Relaxed surfaces of NaKMgSnSe4 (P422)

Miller indices refer to the conventional cell with roughly a = 7.8 Å, c = 6.7 Å. A slab's termination, or an adsorbate's site, needn't be the most stable one. Unless it was free, the lattice is the bulk crystal's, which may come from another functional.

A (110) slab (4 K, 4 Mg, 4 Na, 16 Se and 4 Sn atoms), relaxed in r2SCAN+rVV10 with the first 8 atoms held:
32
Lattice="6.7474 0 0 0 11.0777 0 0 0 26.6377" pbc="T T F"
Se 5.036 2.846 12.493
Se 1.711 8.232 12.493
K 0 0 13.319
K 3.374 0 13.319
Na 0 5.539 13.319
Na 3.374 5.539 13.319
Se 1.711 2.846 14.145
Se 5.036 8.232 14.145
K 3.374 5.539 8.001
Na 3.374 0 8.5
Se 4.736 2.666 8.568
Se 2.011 8.412 8.568
Mg 6.598 2.82 10.411
Mg 0.15 8.258 10.411
Se 1.599 0.9 10.558
Se 1.604 4.745 10.615
Se 5.143 6.333 10.615
Se 5.149 10.178 10.558
Sn 3.263 2.82 10.665
Sn 3.484 8.257 10.665
Mg 6.708 2.819 16.025
Mg 0.039 8.259 16.025
Se 4.987 0.897 16.094
Se 4.985 4.729 16.054
Se 1.762 6.348 16.054
Se 1.76 10.181 16.094
Sn 3.3 2.812 16.159
Sn 3.448 8.265 16.159
Se 1.606 2.69 18.076
Se 5.141 8.388 18.076
Na 0 0 18.15
K 0 5.539 18.643

A (100) slab (4 K, 4 Mg, 4 Na, 16 Se and 4 Sn atoms), relaxed in r2SCAN+rVV10 with the first 12 atoms held:
32
Lattice="6.7474 0 0 0 7.8331 0 0 0 30.0584" pbc="T T F"
Mg 0 0 13.017
Sn 3.374 0 13.017
K 0 3.917 13.017
K 3.374 3.917 13.017
Se 1.711 1.321 14.445
Se 5.036 6.513 14.445
Se 5.036 2.488 15.613
Se 1.711 5.345 15.613
Na 0 0 16.934
Na 3.374 0 16.934
Mg 0 3.917 16.934
Sn 3.374 3.917 16.934
Se 4.958 2.356 7.725
Se 1.789 5.477 7.725
Mg 0 3.917 8.83
Sn 3.374 3.917 8.937
Na 3.374 0 9.301
Na 0 0 9.383
Se 1.674 2.488 10.252
Se 5.073 5.345 10.252
Se 5.029 1.344 11.615
Se 1.719 6.489 11.615
Se 1.717 2.479 18.245
Se 5.03 5.354 18.245
Se 5.069 1.336 19.535
Se 1.679 6.497 19.535
K 0 3.917 20.816
K 3.374 3.917 20.81
Sn 3.374 0 20.925
Mg 0 0 21.017
Se 1.776 1.412 22.294
Se 4.972 6.421 22.294

A (212) slab (10 K, 10 Mg, 10 Na, 40 Se and 10 Sn atoms), relaxed in r2SCAN+rVV10 with the first 32 atoms held:
80
Lattice="10.3385 0 0 4.4036 16.4792 0 0 0 27.4146" pbc="T T F"
Mg 1.531 0.551 11.523
K 6.7 0.551 11.523
Sn 3.733 8.791 11.523
K 8.902 8.791 11.523
Se 14.156 15.538 11.494
Se 5.818 10.272 11.589
Se 8.867 3.121 12.018
Se 11.986 10.025 12.345
Se 4.533 2.918 12.64
Na 1.531 4.275 12.738
Sn 6.7 4.275 12.738
Na 3.733 12.514 12.738
Mg 8.902 12.514 12.738
Se 11.101 13.883 12.802
Se 3.649 6.775 13.097
Se 6.703 13.657 13.495
Se 9.752 6.505 13.924
Se 1.415 1.24 14.019
K 6.7 7.998 13.953
Mg 11.87 7.998 13.953
K 8.902 16.238 13.953
Sn 14.072 16.238 13.953
Se 8.867 10.568 14.448
Se 7.582 0.993 14.775
Se 4.533 10.365 15.07
Mg 4.499 3.482 15.168
Na 9.668 3.482 15.168
Se 6.698 4.85 15.232
Sn 6.7 11.721 15.168
Na 11.87 11.721 15.168
Se 13.987 14.222 15.527
Se 2.3 4.624 15.925
Sn 10.163 6.561 7.722
Se 8.746 4.365 7.802
Na 6.416 5.91 8.042
Se 8.11 8.41 8.043
Se 5.449 15.146 8.111
Na 8.259 14.619 8.205
Mg 13.607 14.17 8.372
K 9.379 1.319 8.528
Se 11.241 15.208 8.603
Se 5.797 2.917 8.801
K 11.155 9.695 8.824
Se 3.805 8.1 9.046
Mg 6.154 8.975 9.397
Se 13.221 12.043 9.665
Sn 3.918 1.942 9.976
Se 1.576 2.79 10.144
Se 8.901 12.059 10.117
Mg 8.912 5.001 10.272
Na 3.399 5.482 10.271
Se 10.928 6.54 10.327
Sn 11.121 13.32 10.327
Na 5.978 13.451 10.427
Se 8.169 16.017 10.806
Se 6.711 6.214 11.069
Se 9.872 14.041 16.233
Sn 9.717 7.071 16.398
Mg 11.991 15.552 16.45
K 4.472 7.125 16.451
Se 11.789 8.567 16.565
Se 4.405 1.376 16.68
K 6.765 15.219 16.738
Sn 2.064 2.257 16.765
Se 7.623 8.263 17.246
Na 9.35 10.619 17.482
Mg 4.448 11.223 17.501
Se 6.775 12.208 17.653
Se 10.568 1.205 17.911
Se 9.663 5.038 17.929
Se 11.711 12.261 18.177
Mg 7.312 5.927 18.299
Sn 10.12 14.431 18.767
Na 6.004 2.325 18.912
Se 5.173 5.025 18.922
Se 11.921 16.221 18.946
K 2.172 6.011 19.158
K 4.399 14.47 19.496
Se 3.076 11.291 19.591
Se 8.122 14.72 20.096

A (211) slab (8 K, 8 Mg, 8 Na, 32 Se and 8 Sn atoms), relaxed in r2SCAN+rVV10 with the first 32 atoms held:
64
Lattice="10.3385 0 0 1.5312 12.8801 0 0 0 26.4416" pbc="T T F"
K 0.766 1.676 10.889
Mg 5.935 1.676 10.889
Na 1.531 8.116 10.889
Sn 6.7 8.116 10.889
Se 5.818 4.258 11.068
Se 6.698 10.659 11.174
Se 1.648 4.89 11.552
Se 2.3 11.238 11.617
Se 8.867 7.053 11.738
Se 8.052 0.463 11.758
Se 4.533 7.573 12.136
Se 3.817 1.153 12.287
Sn 3.733 3.705 12.444
K 8.902 3.705 12.444
Mg 4.499 10.145 12.444
Na 9.668 10.145 12.444
Mg 1.531 5.734 13.998
K 6.7 5.734 13.998
Sn 2.297 12.175 13.998
Na 7.466 12.175 13.998
Se 1.415 8.317 14.177
Se 0.763 1.837 14.283
Se 6.703 2.416 14.726
Se 7.582 8.948 14.661
Se 4.464 11.112 14.847
Se 3.649 4.521 14.867
Se 10.468 11.631 15.245
Se 9.752 5.211 15.396
Na 3.733 1.324 15.553
Mg 8.902 1.324 15.553
K 4.499 7.764 15.553
Sn 9.668 7.764 15.553
K 6.803 10.302 7.627
Se 10.195 0.31 7.986
Se 3.074 3.033 8.247
Na 6.093 3.852 8.2
Se 0.97 6.864 8.181
Mg 1.668 10.677 8.23
Se 6.007 0.833 8.407
Se 6.719 7.173 8.481
Se 3.784 9.609 8.559
Sn 1.158 4.443 8.725
Na 3.899 6.841 9.024
Se 9.115 3.722 9.095
Se 9.713 10.052 9.132
Mg 8.982 6.321 9.263
K 4.545 12.618 9.315
Sn 9.66 12.608 9.307
Na 1.492 3.43 16.976
Sn 6.706 3.245 17.15
Mg 7.44 9.628 17.138
Se 7.343 12.243 17.069
K 2.152 9.45 17.302
Se 6.641 5.781 17.481
Sn 5.002 11.604 17.706
Se 2.181 6.158 17.88
Se 8.949 2.342 17.982
Se 9.565 8.561 18.001
Se 1.514 0.113 18.07
Se 4.579 2.561 18.328
Mg 4.295 5.084 18.25
Na 9.632 5.607 18.354
Se 5.235 9.243 18.453
K 10.16 12.077 18.726

A (102) slab (8 K, 8 Mg, 8 Na, 32 Se and 8 Sn atoms), relaxed in r2SCAN+rVV10 with the first 24 atoms held:
64
Lattice="7.8331 0 0 0 17.0574 0 0 0 27.9991" pbc="T T F"
Sn 0 0.406 11.885
K 3.917 0.406 11.885
Mg 0 8.935 11.885
K 3.917 8.935 11.885
Se 2.488 3.448 12.385
Se 5.345 11.996 12.43
Se 6.513 2.376 12.847
Se 1.321 10.924 12.892
Na 0 5.338 13.435
Mg 3.917 5.338 13.435
Na 0 13.867 13.435
Sn 3.917 13.867 13.435
Se 6.513 8.3 14.022
Se 1.321 16.81 13.977
Se 5.345 15.737 14.439
Se 2.488 7.228 14.484
Mg 0 1.741 14.984
K 3.917 1.741 14.984
Sn 0 10.27 14.984
K 3.917 10.27 14.984
Se 5.345 4.802 15.529
Se 2.488 13.312 15.484
Se 6.513 12.239 15.946
Se 1.321 3.73 15.991
Se 0.044 13.734 7.876
Se 5.49 13.537 7.996
K 5.812 16.693 8.009
K 4.646 7.688 8.453
Sn 1.007 8.826 8.639
Se 5.141 2.703 8.867
Se 1.982 5.491 9.127
Se 2.94 10.472 9.12
Se 1.291 0.892 9.745
Mg 0.781 15.377 9.681
Se 6.683 9.785 9.807
Mg 4.398 12.492 10.084
Na 7.624 3.55 10.221
Na 0.629 12.037 10.168
Sn 3.888 4.145 10.387
Se 1.607 6.927 10.996
Se 6.455 15.532 11.056
Se 2.638 14.236 11.153
Se 5.433 5.929 11.395
Na 0.027 7.128 16.452
Mg 3.852 15.259 16.537
Sn 3.918 6.825 16.573
Na 0.214 14.749 16.559
Se 1.443 9.646 17.022
Se 5.409 8.725 17.183
Se 6.239 1.491 17.348
Sn 7.045 3.859 17.376
Se 2.16 16.933 17.611
Mg 7.698 11.35 18.327
K 3.914 11.636 18.503
K 3.244 2.821 18.612
Se 5.219 14.586 18.576
Se 3.308 6.2 18.966
Se 1.175 13.472 19.093
Se 7.286 5.543 19.198
Na 7.51 16.122 19.248
Mg 5.578 7.626 19.405
Na 1.166 8.127 19.577
Sn 2.963 15.399 19.738
Se 6.746 9.752 20.225

A (102) slab (12 K, 12 Mg, 12 Na, 48 Se and 12 Sn atoms), relaxed in r2SCAN+rVV10 with the first 24 atoms held:
96
Lattice="7.8331 0 0 0 17.0574 0 0 0 34.1962" pbc="T T F"
Mg 0 1.741 14.984
K 3.917 1.741 14.984
Sn 0 10.27 14.984
K 3.917 10.27 14.984
Se 5.345 4.802 15.529
Se 2.488 13.312 15.484
Se 6.513 12.239 15.946
Se 1.321 3.73 15.991
Na 0 6.673 16.533
Sn 3.917 6.673 16.533
Na 0 15.201 16.533
Mg 3.917 15.201 16.533
Se 6.513 1.106 17.121
Se 1.321 9.615 17.076
Se 5.345 8.543 17.537
Se 2.488 0.034 17.583
Sn 0 3.075 18.082
K 3.917 3.075 18.082
Mg 0 11.604 18.082
K 3.917 11.604 18.082
Se 2.488 6.117 18.582
Se 5.345 14.665 18.627
Se 6.513 5.045 19.044
Se 1.321 13.593 19.089
Se 0.063 13.806 7.921
Se 5.506 13.665 8.004
K 5.988 16.799 7.961
K 4.558 7.741 8.445
Sn 1.006 8.941 8.571
Se 4.903 2.634 8.916
Se 1.804 5.458 9.149
Se 2.955 10.597 9.065
Se 1.143 0.962 9.783
Se 6.654 9.882 9.759
Mg 0.753 15.433 9.751
Mg 4.433 12.54 10.052
Na 7.385 3.565 10.212
Na 0.681 12.06 10.181
Sn 3.74 4.18 10.419
Se 1.652 7.189 10.776
Se 6.414 15.561 11.091
Se 2.615 14.231 11.174
Se 5.396 5.959 11.259
K 3.84 0.448 11.568
K 4.034 9.082 11.812
Mg 7.674 8.974 11.864
Sn 7.735 0.46 11.97
Se 5.39 12.061 12.428
Se 2.493 3.525 12.52
Se 6.442 2.448 12.882
Se 1.377 10.793 12.899
Na 7.736 13.851 13.335
Na 0.092 5.241 13.446
Mg 3.995 5.438 13.429
Sn 3.912 13.882 13.422
Se 6.508 8.279 14.028
Se 1.34 16.836 13.962
Se 5.277 15.786 14.442
Se 2.516 7.264 14.487
Na 0.062 7.977 19.566
Mg 3.873 8.023 19.557
Sn 3.905 16.543 19.64
Na 0.005 16.589 19.597
Se 6.525 10.948 20.14
Se 1.237 2.402 20.212
Se 5.297 1.358 20.686
Se 2.412 9.818 20.657
K 3.896 13.055 21.13
Sn 7.826 12.945 21.194
Mg 7.654 4.247 21.308
K 3.711 4.331 21.29
Se 2.513 15.901 21.658
Se 5.016 7.46 21.901
Se 1.079 6.466 22.074
Se 6.5 14.748 22.382
Na 7.725 9.761 22.609
Na 0.218 0.176 22.849
Mg 3.812 0.798 22.771
Sn 3.719 9.563 22.834
Se 1.44 12.213 23.214
Se 5.322 11.386 23.337
Sn 6.862 6.55 23.542
Se 6.131 4.14 23.598
Se 2.081 2.469 23.797
Mg 7.726 13.881 24.644
K 3.025 5.587 24.728
Se 5.175 0.133 24.805
K 3.921 14.201 24.829
Se 3.203 8.919 25.243
Se 7.176 8.173 25.411
Se 1.161 16.053 25.394
Na 7.451 1.702 25.456
Mg 5.514 10.288 25.579
Na 1.061 10.715 25.844
Sn 2.918 0.959 25.96
Se 6.699 12.354 26.496

A (112) slab (8 K, 8 Mg, 8 Na, 32 Se and 8 Sn atoms), relaxed in r2SCAN+rVV10 with the first 24 atoms held:
64
Lattice="11.0777 0 0 0 12.9708 0 0 0 27.0851" pbc="T T F"
Se 0.826 0.32 12.041
Se 4.713 0.189 12.121
Na 0 3.51 12.102
K 5.539 3.51 12.102
Se 4.713 6.83 12.083
K 0 9.995 12.102
Na 5.539 9.995 12.102
Se 0.826 6.7 12.163
Se 8.384 5.105 13.134
Se 8.232 11.565 13.092
Mg 2.769 1.145 13.543
Mg 8.308 1.145 13.543
Sn 2.769 7.63 13.543
Sn 8.308 7.63 13.543
Se 2.693 3.695 13.993
Se 2.846 10.155 13.951
Se 6.365 8.56 14.923
Se 6.365 1.97 15.044
Se 10.252 2.1 14.965
Na 0 5.265 14.983
K 5.539 5.265 14.983
Se 10.252 8.43 15.002
K 0 11.75 14.983
Na 5.539 11.75 14.983
Sn 2.092 4.484 7.777
Se 3.017 6.917 8.249
Se 2.858 0.221 8.254
Se 8.526 5.2 8.371
Mg 4.178 11.084 8.484
K 0 8.256 8.734
K 5.697 1.626 8.907
Se 6.612 11.009 8.948
Se 10.329 11.539 9.224
Na 0.005 1.396 9.317
Se 10.686 4.514 9.275
Na 5.657 7.962 9.47
Se 2.701 3.476 10.164
Se 2.877 9.871 10.264
Mg 2.763 5.983 10.611
Sn 8.352 12.163 10.583
Mg 8.832 5.924 10.746
Sn 2.728 12.402 10.7
Se 8.276 1.764 10.938
Se 8.317 8.404 11.11
Se 2.778 6.856 15.975
Se 2.737 0.526 16.147
Mg 3.293 9.336 16.339
Sn 8.267 2.859 16.385
Sn 2.813 3.097 16.502
Mg 8.302 9.277 16.474
Se 8.416 5.389 16.821
Se 8.24 11.785 16.921
Na 0.118 7.299 17.615
Na 5.543 0.894 17.768
Se 5.147 10.746 17.81
Se 4.79 3.721 17.861
Se 1.073 4.251 18.137
K 0.158 0.663 18.179
K 5.539 7.004 18.351
Mg 9.716 4.176 18.601
Se 2.987 10.06 18.715
Se 8.397 2.068 18.831
Se 8.556 8.344 18.836
Sn 7.631 10.776 19.308

A (101) slab (4 K, 4 Mg, 4 Na, 16 Se and 4 Sn atoms), relaxed in r2SCAN+rVV10 with the first 10 atoms held:
32
Lattice="7.8331 0 0 0 10.3385 0 0 0 25.7513" pbc="T T F"
Se 6.513 5.805 11.028
Se 2.488 0.586 11.135
Se 1.321 3.641 12.892
Se 5.345 8.924 12.859
Na 0 0.671 13.257
Sn 3.917 0.671 13.257
Mg 0 5.84 13.257
K 3.917 5.84 13.257
Se 1.321 8.039 13.621
Se 5.345 2.756 13.654
Se 1.484 9.422 7.572
K 4.139 1.087 7.73
Sn 3.323 7.397 7.793
Na 7.806 6.797 8.382
Se 1.374 3.548 8.496
Se 5.507 8.73 8.581
Mg 0.732 1.076 8.87
Se 6.499 1.517 10.299
Se 2.495 6.771 10.284
K 3.894 3.7 10.637
Mg 3.966 8.801 10.606
Sn 0.035 3.663 10.698
Na 0.216 8.604 10.878
Sn 7.128 8.312 15.114
Se 2.448 0.65 15.315
Se 6.318 5.972 15.416
Mg 3.773 2.81 15.733
Na 0.037 3.118 15.895
Se 2.338 4.94 16.154
Se 6.563 10.205 16.501
K 3.659 7.938 16.683
Se 3.979 4.183 17.784

A (212) slab (10 K, 10 Mg, 10 Na, 40 Se and 10 Sn atoms), relaxed in r2SCAN+rVV10 with the first 30 atoms held:
80
Lattice="10.3385 0 0 4.4036 16.4792 0 0 0 27.2809" pbc="T T F"
Se 6.703 6.21 11.687
Mg 1.531 0.551 12.146
K 6.7 0.551 12.146
Sn 3.733 8.791 12.146
K 8.902 8.791 12.146
Se 14.156 15.538 12.116
Se 5.818 10.272 12.211
Se 8.867 3.121 12.64
Se 11.986 10.025 12.967
Se 4.533 2.918 13.262
Na 1.531 4.275 13.361
Sn 6.7 4.275 13.361
Na 3.733 12.514 13.361
Mg 8.902 12.514 13.361
Se 11.101 13.883 13.424
Se 3.649 6.775 13.719
Se 6.703 13.657 14.117
Se 9.752 6.505 14.546
Se 1.415 1.24 14.641
K 6.7 7.998 14.576
Mg 11.87 7.998 14.576
K 8.902 16.238 14.576
Sn 14.072 16.238 14.576
Se 8.867 10.568 15.07
Se 7.582 0.993 15.397
Se 4.533 10.365 15.692
Mg 4.499 3.482 15.791
Na 9.668 3.482 15.791
Sn 6.7 11.721 15.791
Na 11.87 11.721 15.791
Se 6.929 10.371 7.631
Se 3.048 4.934 7.707
Na 7.669 13.18 8.283
Se 8.987 4.321 8.376
Na 6.197 6.138 8.537
Se 5.458 14.974 8.713
Se 8.007 8.498 8.769
Sn 11.315 5.081 8.888
Mg 13.594 14.023 8.946
K 9.35 1.117 9.094
Se 11.28 15.146 9.202
K 11.128 9.562 9.283
Se 5.942 2.86 9.508
Se 3.756 8.096 9.708
Mg 5.85 9.574 9.736
Se 13.174 11.941 10.281
Sn 3.973 1.894 10.514
Se 1.595 2.745 10.717
Se 8.913 11.99 10.792
Mg 8.81 4.995 10.887
Na 3.871 5.421 10.886
Sn 11.115 13.299 10.936
Se 10.985 6.432 11.002
Na 6.02 13.485 11.118
Se 8.147 16.025 11.362
Se 6.616 4.852 15.83
Se 14.007 14.279 16.265
Se 2.224 4.551 16.358
Se 9.915 13.892 16.893
Sn 9.708 7.114 17.012
K 4.452 7.209 17.049
K 6.817 15.203 17.146
Mg 11.862 15.536 17.093
Se 11.786 8.569 17.192
Se 4.399 1.366 17.31
Sn 2.051 2.229 17.34
Mg 4.17 11.851 17.746
Se 7.662 8.361 17.868
Na 9.567 10.836 18.038
Se 6.632 12.268 18.302
Se 10.552 1.209 18.528
Se 9.611 5.045 18.502
Mg 7.297 6.025 18.875
Na 6.366 2.412 19.187
Se 12.48 12.012 19.158
Se 5.19 4.999 19.407
Sn 10.482 13.874 19.519
K 2.168 5.857 19.616
Se 11.824 16.186 19.552
K 4.143 14.609 19.951
